Relaxed structures: Fe(110) on HfGeO4(001) (scheelite structure)

The metal film is strained to fit the substrate, and the learned potential PET-MAD placed it. DFT then relaxed the substrate's upper half and the film's two nearest planes, with the rest of the film rigid.

The interface (48 Fe, 12 Ge, 12 Hf and 48 O atoms), relaxed in r2SCAN+rVV10:
120
Lattice="4.8457 0 0 0 14.537 0 0 0 28.0783" pbc="T T F"
O 1.046 1.183 5.5
O 3.799 3.662 5.5
O 1.046 6.029 5.5
O 3.799 8.507 5.5
O 1.046 10.874 5.5
O 3.799 13.353 5.5
Ge 0 2.422 6.219
Ge 0 7.268 6.219
Ge 0 12.114 6.219
Hf 2.423 0 6.467
Hf 2.423 4.845 6.467
Hf 2.423 9.691 6.467
O 3.605 1.541 7.173
O 1.24 3.304 7.172
O 3.605 6.387 7.173
O 1.24 8.149 7.172
O 3.605 11.232 7.173
O 1.24 12.995 7.172
O 1.325 0.839 8.188
O 3.52 4.006 8.188
O 1.325 5.685 8.188
O 3.52 8.852 8.188
O 1.325 10.53 8.188
O 3.52 13.697 8.188
Ge 0 0 9.004
Hf 2.423 2.423 9.004
Ge 0 4.845 9.004
Hf 2.423 7.268 9.004
Ge 0 9.691 9.004
Hf 2.423 12.114 9.004
O 4.01 1.3 9.866
O 0.836 3.546 9.866
O 4.01 6.145 9.866
O 0.836 8.392 9.866
O 4.01 10.991 9.866
O 0.836 13.237 9.866
O 1.587 1.326 10.8
O 3.268 3.53 10.797
O 1.572 6.144 10.757
O 3.274 8.393 10.758
O 1.578 11.004 10.8
O 3.256 13.208 10.803
Ge 2.382 4.817 11.593
Hf 0.001 7.269 11.594
Ge 2.464 9.719 11.599
Ge 2.42 14.535 11.617
Hf 4.843 2.397 11.699
Hf 0.001 12.132 11.7
O 3.741 0.813 12.438
O 3.639 5.729 12.446
O 1.096 13.721 12.438
O 1.104 4.026 12.515
O 1.212 8.803 12.454
O 3.746 10.505 12.521
O 1.091 6.422 13.38
O 3.758 8.111 13.381
O 1.151 1.611 13.525
O 3.714 3.233 13.478
O 1.135 11.306 13.479
O 3.688 12.918 13.534
Hf 4.839 -0.001 14.133
Hf 4.723 4.868 14.099
Hf 0.133 9.665 14.106
Ge 2.423 7.266 14.179
Ge 2.397 2.487 14.649
Ge 2.436 12.05 14.662
O 3.405 1.016 15.099
O 3.279 6.027 15.088
O 1.563 8.495 15.103
O 1.443 13.536 15.098
O 0.687 4.816 15.923
O 4.112 9.654 15.906
Fe 3.282 1.202 17.025
Fe 2.251 3.493 16.984
Fe 2.458 11.031 16.999
Fe 1.415 13.312 17.021
Fe 3.952 6.134 17.056
Fe 0.764 8.389 17.065
Fe 4.677 3.594 17.243
Fe 1.538 6.027 17.233
Fe 3.179 8.49 17.209
Fe 0.041 10.921 17.222
Fe 0.823 1.251 17.301
Fe 3.879 13.257 17.299
Fe 3.151 4.815 19.085
Fe 2.378 7.254 19.146
Fe 4.799 7.255 19.136
Fe 1.598 9.692 19.086
Fe 2.369 14.52 19.115
Fe 1.574 2.429 19.165
Fe 3.981 2.388 19.17
Fe 0.725 4.831 19.178
Fe 4.026 9.674 19.173
Fe 0.767 12.113 19.163
Fe 3.178 12.076 19.171
Fe 4.794 14.516 19.163
Fe 0.767 1.191 21.147
Fe 3.19 1.191 21.147
Fe 2.382 3.614 21.147
Fe 4.805 3.614 21.147
Fe 1.575 6.037 21.147
Fe 3.998 6.037 21.147
Fe 0.767 8.46 21.147
Fe 3.19 8.46 21.147
Fe 2.382 10.883 21.147
Fe 4.805 10.883 21.147
Fe 1.575 13.306 21.147
Fe 3.998 13.306 21.147
Fe 1.575 2.403 23.165
Fe 3.998 2.403 23.165
Fe 0.767 4.826 23.165
Fe 3.19 4.826 23.165
Fe 2.382 7.248 23.165
Fe 4.805 7.248 23.165
Fe 1.575 9.671 23.165
Fe 3.998 9.671 23.165
Fe 0.767 12.094 23.165
Fe 3.19 12.094 23.165
Fe 2.382 14.517 23.165
Fe 4.805 14.517 23.165

The strained film alone (48 Fe atoms), relaxed in r2SCAN+rVV10:
48
Lattice="4.8457 0 0 0 14.537 0 0 0 28.0783" pbc="T T F"
Fe 0.797 1.217 17.183
Fe 3.214 1.21 17.188
Fe 2.333 3.592 17.187
Fe 4.76 3.624 17.19
Fe 1.588 6.027 17.194
Fe 4.02 6.075 17.186
Fe 0.732 8.431 17.186
Fe 3.164 8.478 17.195
Fe 2.416 10.911 17.187
Fe 4.834 10.883 17.191
Fe 1.534 13.294 17.188
Fe 3.95 13.29 17.184
Fe 3.992 2.403 19.148
Fe 0.761 4.827 19.143
Fe 3.184 4.826 19.132
Fe 2.379 7.251 19.145
Fe 1.573 9.675 19.133
Fe 3.996 9.675 19.143
Fe 0.763 12.098 19.149
Fe 2.378 14.519 19.132
Fe 4.801 14.52 19.137
Fe 1.569 2.405 19.152
Fe 4.801 7.25 19.152
Fe 3.187 12.096 19.152
Fe 0.767 1.191 21.147
Fe 3.19 1.191 21.147
Fe 2.382 3.614 21.147
Fe 4.805 3.614 21.147
Fe 1.575 6.037 21.147
Fe 3.998 6.037 21.147
Fe 0.767 8.46 21.147
Fe 3.19 8.46 21.147
Fe 2.382 10.883 21.147
Fe 4.805 10.883 21.147
Fe 1.575 13.306 21.147
Fe 3.998 13.306 21.147
Fe 1.575 2.403 23.165
Fe 3.998 2.403 23.165
Fe 0.767 4.826 23.165
Fe 3.19 4.826 23.165
Fe 2.382 7.248 23.165
Fe 4.805 7.248 23.165
Fe 1.575 9.671 23.165
Fe 3.998 9.671 23.165
Fe 0.767 12.094 23.165
Fe 3.19 12.094 23.165
Fe 2.382 14.517 23.165
Fe 4.805 14.517 23.165

The substrate's slab alone (12 Ge, 12 Hf and 48 O atoms), relaxed in r2SCAN+rVV10:
72
Lattice="4.8457 0 0 0 14.537 0 0 0 28.0783" pbc="T T F"
O 1.046 1.183 5.5
O 3.799 3.662 5.5
O 1.046 6.029 5.5
O 3.799 8.507 5.5
O 1.046 10.874 5.5
O 3.799 13.353 5.5
Ge 0 2.422 6.219
Ge 0 7.268 6.219
Ge 0 12.114 6.219
Hf 2.423 0 6.467
Hf 2.423 4.845 6.467
Hf 2.423 9.691 6.467
O 3.605 1.541 7.173
O 1.24 3.304 7.172
O 3.605 6.387 7.173
O 1.24 8.149 7.172
O 3.605 11.232 7.173
O 1.24 12.995 7.172
O 1.325 0.839 8.188
O 3.52 4.006 8.188
O 1.325 5.685 8.188
O 3.52 8.852 8.188
O 1.325 10.53 8.188
O 3.52 13.697 8.188
Ge 0 0 9.004
Hf 2.423 2.423 9.004
Ge 0 4.845 9.004
Hf 2.423 7.268 9.004
Ge 0 9.691 9.004
Hf 2.423 12.114 9.004
O 4.01 1.3 9.866
O 0.836 3.546 9.866
O 4.01 6.145 9.866
O 0.836 8.392 9.866
O 4.01 10.991 9.866
O 0.836 13.237 9.866
O 1.587 1.314 10.798
O 3.259 3.531 10.798
O 1.587 6.16 10.798
O 3.259 8.377 10.798
O 1.587 11.005 10.798
O 3.259 13.223 10.798
Ge 2.422 -0.001 11.643
Hf 0 2.422 11.646
Ge 2.422 4.845 11.643
Hf 0 7.268 11.646
Ge 2.422 9.691 11.643
Hf 0 12.114 11.646
O 3.75 0.838 12.457
O 1.095 4.007 12.457
O 3.75 5.683 12.457
O 1.095 8.853 12.457
O 3.75 10.529 12.457
O 1.095 13.698 12.457
O 1.182 1.541 13.481
O 3.663 3.304 13.481
O 1.182 6.387 13.481
O 3.663 8.149 13.481
O 1.182 11.232 13.481
O 3.663 12.995 13.481
Hf 4.845 -0.001 14.184
Hf 4.845 4.845 14.184
Hf 4.845 9.691 14.184
Ge 2.422 2.422 14.432
Ge 2.422 7.268 14.433
Ge 2.422 12.114 14.432
O 3.468 1.182 15.15
O 1.376 3.663 15.15
O 3.468 6.027 15.15
O 1.376 8.508 15.15
O 3.468 10.873 15.15
O 1.376 13.354 15.15

The strained film alone (48 Fe atoms), relaxed in r2SCAN+rVV10:
48
Lattice="4.8457 0 0 0 14.537 0 0 0 28.0783" pbc="T T F"
Fe 0.769 0.944 17.471
Fe 3.192 0.944 17.471
Fe 2.384 3.367 17.471
Fe 4.807 3.367 17.471
Fe 1.577 5.79 17.471
Fe 3.999 5.79 17.471
Fe 0.769 8.213 17.471
Fe 3.192 8.213 17.471
Fe 2.384 10.636 17.471
Fe 4.807 10.636 17.471
Fe 1.577 13.059 17.471
Fe 3.999 13.059 17.471
Fe 1.581 2.155 19.433
Fe 4.004 2.155 19.433
Fe 0.773 4.578 19.433
Fe 3.196 4.578 19.433
Fe 2.388 7 19.433
Fe 4.811 7 19.433
Fe 1.581 9.423 19.433
Fe 4.004 9.423 19.433
Fe 0.773 11.846 19.433
Fe 3.196 11.846 19.433
Fe 2.388 14.269 19.433
Fe 4.811 14.269 19.433
Fe 0.794 0.933 21.439
Fe 3.217 0.933 21.439
Fe 2.409 3.356 21.439
Fe 4.832 3.356 21.439
Fe 1.602 5.779 21.439
Fe 4.025 5.779 21.439
Fe 0.794 8.201 21.439
Fe 3.217 8.201 21.439
Fe 2.409 10.624 21.439
Fe 4.832 10.624 21.439
Fe 1.602 13.047 21.439
Fe 4.025 13.047 21.439
Fe 1.602 2.144 23.457
Fe 4.025 2.144 23.457
Fe 0.794 4.567 23.457
Fe 3.217 4.567 23.457
Fe 2.409 6.99 23.457
Fe 4.832 6.99 23.457
Fe 1.602 9.413 23.457
Fe 4.025 9.413 23.457
Fe 0.794 11.836 23.457
Fe 3.217 11.836 23.457
Fe 2.409 14.258 23.457
Fe 4.832 14.258 23.457
